Relaxed point defects in ZnTi4N3 (P63/mmc)

Each is one defect in a periodic cell, named by the atoms that it adds and removes. Nearby atoms may have rearranged, and its site needn't be the most stable one. Unless it was free, the lattice is the bulk crystal's, which may come from another functional.

One interstitial Co atom (CoN42Ti56Zn14), relaxed in LDA with the lattice free:
113
Lattice="-5.9014 -5.1137 0 -7.3813 2.5622 0 0 0 -22.7413" pbc="T T T"
Ti -8.836 -3.426 -21.526
Ti -5.885 -3.428 -21.531
Ti -10.313 -0.866 -21.524
Ti -7.362 -0.867 -21.521
Ti -4.411 -0.871 -21.524
Ti -1.459 -0.871 -21.526
Ti -5.889 1.689 -21.526
N -7.359 -4.279 -20.326
N -11.79 -1.718 -20.324
N -8.838 -1.72 -20.324
N -5.886 -1.723 -20.322
N -2.934 -1.724 -20.323
N -7.364 0.837 -20.322
N -4.411 0.835 -20.322
Ti -10.313 -2.573 -19.238
Ti -7.363 -2.576 -19.238
Ti -4.41 -2.576 -19.237
Ti -8.84 -0.016 -19.238
Ti -5.887 -0.016 -19.237
Ti -2.933 -0.019 -19.239
Ti -7.365 2.542 -19.237
Zn -8.839 -3.43 -17.071
Zn -5.891 -3.43 -17.071
Zn -10.319 -0.874 -17.071
Zn -7.368 -0.875 -17.071
Zn -4.407 -0.866 -17.071
Zn -1.456 -0.871 -17.071
Zn -5.887 1.697 -17.071
Ti -10.313 -2.573 -14.905
Ti -7.363 -2.576 -14.904
Ti -4.41 -2.576 -14.906
Ti -8.84 -0.016 -14.904
Ti -5.887 -0.015 -14.906
Ti -2.933 -0.019 -14.904
Ti -7.365 2.542 -14.905
N -7.359 -4.279 -13.816
N -11.79 -1.718 -13.819
N -8.838 -1.72 -13.819
N -5.886 -1.723 -13.82
N -2.934 -1.724 -13.819
N -7.364 0.837 -13.82
N -4.411 0.835 -13.82
Ti -8.836 -3.426 -12.616
Ti -5.885 -3.428 -12.611
Ti -10.313 -0.866 -12.618
Ti -7.362 -0.867 -12.621
Ti -4.411 -0.871 -12.618
Ti -1.459 -0.871 -12.617
Ti -5.889 1.689 -12.617
N -10.314 -2.574 -11.389
N -7.36 -2.575 -11.387
N -4.409 -2.577 -11.383
N -8.841 -0.013 -11.387
N -5.887 -0.016 -11.391
N -2.931 -0.02 -11.383
N -7.363 2.547 -11.385
Ti -8.835 -1.726 -10.165
Ti -5.887 -1.72 -10.163
Ti -2.949 -1.718 -10.156
Ti -7.364 0.849 -10.17
Ti -4.404 0.83 -10.163
Ti -7.354 -4.281 -10.141
Ti -11.78 -1.723 -10.149
N -8.819 -3.433 -8.973
N -5.883 -3.43 -8.962
N -10.326 -0.869 -8.959
N -7.375 -0.873 -8.979
N -5.879 1.693 -8.964
N -4.415 -0.876 -8.948
N -1.452 -0.852 -8.946
Ti -10.276 -2.595 -7.876
Ti -8.848 -0.006 -7.916
Ti -5.919 -0.023 -7.926
Ti -13.243 -2.556 -7.793
Ti -7.358 -2.577 -7.833
Ti -4.434 -2.587 -7.832
Ti -2.936 -0.019 -7.848
Co -6.401 -3.926 -5.701
Zn -8.661 -3.68 -5.701
Zn -11.475 -1.687 -5.701
Zn -2.837 -1.662 -5.701
Zn -5.884 -1.57 -5.701
Zn -8.884 -1.352 -5.701
Zn -7.49 0.832 -5.701
Zn -4.982 0.854 -5.701
Ti -13.243 -2.556 -3.608
Ti -7.358 -2.577 -3.568
Ti -4.434 -2.587 -3.569
Ti -2.936 -0.019 -3.553
Ti -10.276 -2.595 -3.525
Ti -8.848 -0.006 -3.485
Ti -5.919 -0.023 -3.475
N -4.415 -0.876 -2.453
N -1.452 -0.852 -2.455
N -8.819 -3.433 -2.428
N -5.883 -3.43 -2.439
N -10.326 -0.869 -2.442
N -7.375 -0.873 -2.422
N -5.879 1.693 -2.438
Ti -7.354 -4.281 -1.26
Ti -11.78 -1.723 -1.252
Ti -8.835 -1.726 -1.236
Ti -5.887 -1.72 -1.238
Ti -2.949 -1.718 -1.245
Ti -7.364 0.849 -1.231
Ti -4.404 0.83 -1.238
N -10.314 -2.574 -0.012
N -7.36 -2.575 -0.014
N -4.409 -2.577 -0.018
N -8.841 -0.013 -0.014
N -5.887 -0.016 -0.01
N -2.931 -0.02 -0.018
N -7.363 2.547 -0.016
